Relaxed point defects in MnFeGe (P-62m)

Each is one defect in a periodic cell, named by the atoms that it adds and removes. Nearby atoms may have rearranged, and its site needn't be the most stable one. Unless it was free, the lattice is the bulk crystal's, which may come from another functional.

One interstitial H atom (Fe18Ge18HMn18, net moment 92.9 μB), relaxed in r2SCAN with the lattice free:
55
Lattice="3.2753 -5.6807 -6.3667 -6.5472 0.002 -6.3668 3.2721 5.6793 -6.3671" pbc="T T T"
Mn -1.224 -2.233 -15.926
Ge 0.004 0.001 -15.913
Mn 2.545 0.042 -15.948
Mn -1.306 2.193 -15.927
Fe -2.38 -4.152 -14.349
Fe 0.887 -1.537 -14.333
Fe -1.759 -0.002 -14.321
Fe 4.808 -0.001 -14.338
Fe 0.891 1.529 -14.323
Fe -2.388 4.157 -14.341
Mn -1.287 -2.197 -12.743
Mn 2.566 -0.068 -12.738
Ge 0.013 -0.007 -12.738
Mn -1.235 2.218 -12.738
Ge 0.008 -3.785 -11.173
Fe 4.802 -0.002 -11.151
Ge -3.257 1.896 -11.172
Ge 3.281 1.874 -11.173
Fe -2.382 -4.15 -11.137
Ge -3.256 -1.902 -11.119
Ge 3.272 -1.859 -11.06
Fe 0.886 -1.533 -11.139
Fe -1.756 -0.004 -11.147
Fe 0.888 1.525 -11.146
Ge 0.001 3.78 -11.121
Fe -2.389 4.156 -11.147
Mn 1.986 -3.497 -9.559
Mn -1.237 -2.236 -9.55
Mn -3.986 0.031 -9.56
Mn 2.043 3.444 -9.558
Ge 0.004 -0.002 -9.546
Mn 2.543 0.05 -9.527
Mn -1.292 2.185 -9.548
Ge -0.001 3.823 -8.05
Ge -3.272 -1.9 -7.992
Ge 3.29 -1.902 -7.996
Fe 0.897 -1.553 -7.979
Fe -1.767 -0.007 -7.965
Ge 0.012 -3.806 -7.943
Fe 0.881 1.524 -7.933
Ge -3.268 1.889 -7.945
Ge 3.288 1.9 -7.933
Mn 2.037 -3.454 -6.375
Mn -1.308 -2.242 -6.373
Ge -0.011 -0.082 -6.377
Mn 2.571 -0.051 -6.371
Ge -6.523 0.016 -6.376
Mn -3.98 -0.036 -6.375
Mn -1.249 2.228 -6.372
H 0.741 2.216 -6.376
Mn 1.994 3.524 -6.368
Fe 0.898 -1.556 -4.774
Fe -1.765 -0.005 -4.79
Fe 0.885 1.524 -4.824
Ge 0.012 -0.001 -3.213
